Relaxed structures from a DFT study of these cases:
- (1,3-cyclohexadiene)(p-cymene)ruthenium adsorbed on amorphous SiO2 with 4.1 OH per nm²
- the reaction O-H* + Ru(cymene)(chd) → O-Ru(cymene)(chd·H)* (Ru(cymene)(chd) = (1,3-cyclohexadiene)(p-cymene)ruthenium) on amorphous SiO2 with 4.1 OH per nm²
- the reaction O-H* + Ru(cymene)(chd) → O-Ru(chd)(cymene·H)* (Ru(cymene)(chd) = (1,3-cyclohexadiene)(p-cymene)ruthenium) on amorphous SiO2 with 4.1 OH per nm²
- the reaction Ru(cymene)(chd) → Ru(cymene)* + chd (with further changes of bonds; Ru(cymene)(chd) = (1,3-cyclohexadiene)(p-cymene)ruthenium) on amorphous SiO2 with 4.1 OH per nm²

They can include metastable forms and reference structures, such as a clean host or a free molecule. Learned potentials proposed many of the starting structures, and made any amorphous part.

A slab (C16H34O60RuSi29), relaxed in r2SCAN+rVV10 with the first 34 atoms held:
140
Lattice="12.0481 0 0 -0.1842 12.0409 0 0 0 32.5" pbc="T T F"
H 6.495 8.504 6
H 1.397 2.37 6.221
H 5.891 4.253 6.189
H 11.44 11.547 6.236
O 0.269 11.59 6.618
O 0.771 2.226 6.933
O 8.161 3.645 7.092
H 10.634 4.226 7.212
Si 6.606 3.958 7.436
Si 6.571 8.685 7.449
Si 0.771 0.764 7.654
O 7.192 10.182 7.744
H 2.94 4.14 7.884
Si 9.444 3.98 8.027
O 5.941 2.668 8.148
O 7.549 7.546 8.092
O 5.076 8.57 8.086
O 2.237 0.405 8.21
O 6.488 5.182 8.481
O 9.145 0.083 8.704
O 11.695 0.874 8.784
O 9.067 5.368 8.81
O 3.884 10.753 8.875
O 9.703 2.679 8.951
Si 7.654 6.183 8.968
Si 7.948 10.878 9
Si 3.326 0.06 9.346
Si 10.2 1.178 9.301
Si 4.285 9.267 9.312
O 8.806 9.659 9.647
O 2.968 8.441 9.835
O 6.863 11.426 10.101
O 5.329 9.28 10.562
O 2.308 11.819 10.685
Si 3.024 4.291 9.324
O 3.04 5.888 9.437
O 4.473 1.161 9.66
Si 5.369 2.511 9.67
O 4.385 3.74 9.994
O 1.806 3.589 10.136
O 7.325 6.414 10.539
Si 2.857 7.012 10.549
O 6.534 2.618 10.805
O 10.352 1.099 10.905
O 1.397 6.763 11.216
Si 9.193 9.472 11.216
O 11.727 3.281 11.542
O 10.678 9.998 11.507
Si 1.295 3.309 11.648
O 4.13 7.022 11.568
O 9.001 7.957 11.716
Si 7.103 11.49 11.707
O 9.039 3.179 11.785
Si 10.451 2.366 11.921
Si 4.962 8.392 11.905
O 7.961 0.86 12.046
Si 7.605 2.433 12.014
Si 7.66 7.075 11.97
Si 2.006 0.275 12.142
O 8.167 10.352 12.1
O 1.938 1.912 12.21
O 0.335 11.773 12.399
O 6.402 7.979 12.493
O 1.704 4.576 12.613
Si 1.178 6.127 12.694
O 5.859 11.323 12.727
O 3.974 9.248 12.848
Si 11.394 10.585 12.833
O 7.955 6.047 13.177
O 11.727 6.128 13.314
O 2.773 11.618 13.259
O 10.735 1.846 13.417
O 0.165 9.323 13.427
O 7.104 2.771 13.514
O 1.961 7.217 13.626
H 4.287 4.353 13.917
Si 3.374 10.27 13.949
O 10.308 11.247 13.859
H 4.596 6.067 14.247
Si 1.163 8.448 14.359
Si 5.952 11.283 14.38
Si 10.292 0.715 14.489
H 8.031 10.459 14.555
H 1.802 3.113 14.666
C 4.463 5.086 14.707
Si 8.277 6.442 14.735
O 8.742 1.008 14.824
Si 11.246 6.535 14.834
O 9.757 7.128 14.766
O 6.215 0.735 14.949
Si 7.354 1.877 14.878
O 2.28 9.492 14.87
O 7.137 10.276 14.865
O 4.573 10.668 14.938
H 7.08 8.331 15.143
H 5.393 4.817 15.214
H 2.391 5.361 15.169
O 7.169 7.397 15.387
O 0.213 7.674 15.429
H 1.554 0.767 15.481
C 2.29 2.806 15.583
O 8.375 5.085 15.633
C 3.309 5.117 15.715
O 11.223 0.734 15.798
O 11.171 5.215 15.779
H 9.283 4.893 15.922
C 2.169 1.468 16.029
H 7.525 3.714 16.08
H 11.945 4.72 16.098
H 11.627 1.529 16.178
O 7.229 2.787 16.183
C 3.102 3.736 16.282
H 3.545 7.183 16.278
C 3.528 6.203 16.76
C 2.81 1.029 17.215
H 4.489 6.085 17.264
H 3.255 11.031 17.262
H 1.506 11.249 17.375
H 10.699 3.079 17.492
C 3.707 3.302 17.479
H 2.735 6.199 17.511
Ru 1.553 2.833 17.712
C 2.467 11.659 17.687
C 3.576 1.964 17.945
H 4.27 4.006 18.078
C 11.521 3.051 18.203
H -0.046 5.207 18.187
H 11.639 0.918 18.409
C 0.181 4.228 18.594
C -0.028 1.854 18.813
H 2.535 11.601 18.773
H 4.049 1.667 18.872
C 1.246 3.98 19.513
H 1.931 4.81 19.68
C 0.27 1.821 20.298
H 0.848 0.921 20.524
C 1.041 3.078 20.712
H 11.38 1.729 20.86
H 2.016 2.814 21.129
H 0.509 3.626 21.501

A slab (C16H34O60RuSi29), relaxed in r2SCAN+rVV10 with the first 34 atoms held:
140
Lattice="12.0481 0 0 -0.1842 12.0409 0 0 0 32.5" pbc="T T F"
H 6.495 8.504 6
H 1.397 2.37 6.221
H 5.891 4.253 6.189
H 11.44 11.547 6.236
O 0.269 11.59 6.618
O 0.771 2.226 6.933
O 8.161 3.645 7.092
H 10.634 4.226 7.212
Si 6.606 3.958 7.436
Si 6.571 8.685 7.449
Si 0.771 0.764 7.654
O 7.192 10.182 7.744
H 2.94 4.14 7.884
Si 9.444 3.98 8.027
O 5.941 2.668 8.148
O 7.549 7.546 8.092
O 5.076 8.57 8.086
O 2.237 0.405 8.21
O 6.488 5.182 8.481
O 9.145 0.083 8.704
O 11.695 0.874 8.784
O 9.067 5.368 8.81
O 3.884 10.753 8.875
O 9.703 2.679 8.951
Si 7.654 6.183 8.968
Si 7.948 10.878 9
Si 3.326 0.06 9.346
Si 10.2 1.178 9.301
Si 4.285 9.267 9.312
O 8.806 9.659 9.647
O 2.968 8.441 9.835
O 6.863 11.426 10.101
O 5.329 9.28 10.562
O 2.308 11.819 10.685
Si 3.009 4.296 9.327
O 3.013 5.894 9.449
O 4.473 1.167 9.668
Si 5.368 2.525 9.67
O 4.373 3.748 9.985
O 1.802 3.599 10.16
O 7.328 6.429 10.535
Si 2.853 7.017 10.564
O 6.541 2.7 10.784
O 10.393 1.113 10.901
Si 9.193 9.491 11.22
O 1.408 6.775 11.267
O 10.683 10.008 11.5
O 11.752 3.288 11.595
O 4.131 7.028 11.577
Si 1.318 3.309 11.68
O 9 7.979 11.729
Si 7.126 11.532 11.702
O 9.08 3.206 11.802
O 7.996 0.913 11.861
Si 10.474 2.363 11.937
Si 4.966 8.396 11.906
Si 7.628 2.469 11.976
Si 7.663 7.089 11.965
Si 2.026 0.281 12.145
O 8.181 10.388 12.11
O 1.971 1.913 12.225
O 0.357 11.772 12.381
O 6.409 7.994 12.495
O 1.727 4.57 12.656
Si 1.193 6.112 12.735
Si 11.438 10.572 12.812
O 5.919 11.427 12.787
O 3.991 9.266 12.851
O 7.952 6.047 13.159
O 11.73 6.115 13.346
O 2.787 11.624 13.272
O 10.76 1.801 13.425
O 0.228 9.298 13.356
O 7.099 2.75 13.469
O 1.973 7.173 13.7
O 10.404 11.211 13.9
Si 3.381 10.274 13.957
Si 10.153 0.669 14.415
O 8.559 0.851 14.417
Si 1.173 8.445 14.36
Si 5.956 11.315 14.432
H 8.015 10.495 14.62
Si 8.239 6.425 14.724
Si 11.216 6.563 14.839
O 9.716 7.123 14.793
Si 7.324 1.933 14.903
O 2.285 9.492 14.877
O 7.125 10.296 14.935
O 4.579 10.66 14.955
O 6.12 0.764 15.071
H 7.069 8.332 15.129
O 7.132 7.393 15.361
O 0.163 7.729 15.418
O 8.28 5.045 15.594
H 4.415 7.39 15.745
H 11.837 4.59 15.778
O 11.159 5.267 15.831
O 10.73 0.885 15.919
O 6.39 3.088 15.853
H 6.903 3.908 15.97
H 9.153 4.846 15.96
H 2.875 6.659 16.152
H 4.425 4.734 16.33
H 10.017 1.125 16.526
C 3.862 6.891 16.557
C 4.601 5.635 16.907
Ru 6.841 1.412 17.121
H 9.656 3.251 17.225
H 3.396 8.815 17.418
H 3.877 11.21 17.702
C 3.734 7.832 17.754
H 6.357 10.655 17.801
C 5.553 5.659 17.85
H 6.133 4.766 18.057
H 8.667 11.519 18.065
C 9.814 3.354 18.301
C 6.505 11.632 18.251
C 8.011 0.096 18.36
H 2.955 7.458 18.436
H 10.829 3.715 18.472
C 5.023 7.933 18.517
H 10.311 1.293 18.572
C 5.861 6.889 18.564
C 5.543 0.306 18.745
H 9.123 4.116 18.67
C 4.005 11.718 18.66
H 3.4 0.42 18.766
C 8.212 1.441 18.786
C 9.597 2.012 18.992
C 7.042 2.2 19.093
H 6.774 6.941 19.148
H 5.233 8.834 19.084
C 5.738 1.611 19.182
H 7.153 3.247 19.349
H 3.875 10.967 19.445
H 4.893 2.223 19.472
C 9.882 2.116 20.495
H 10.908 2.443 20.669
H 9.737 1.156 20.992
H 9.211 2.841 20.961
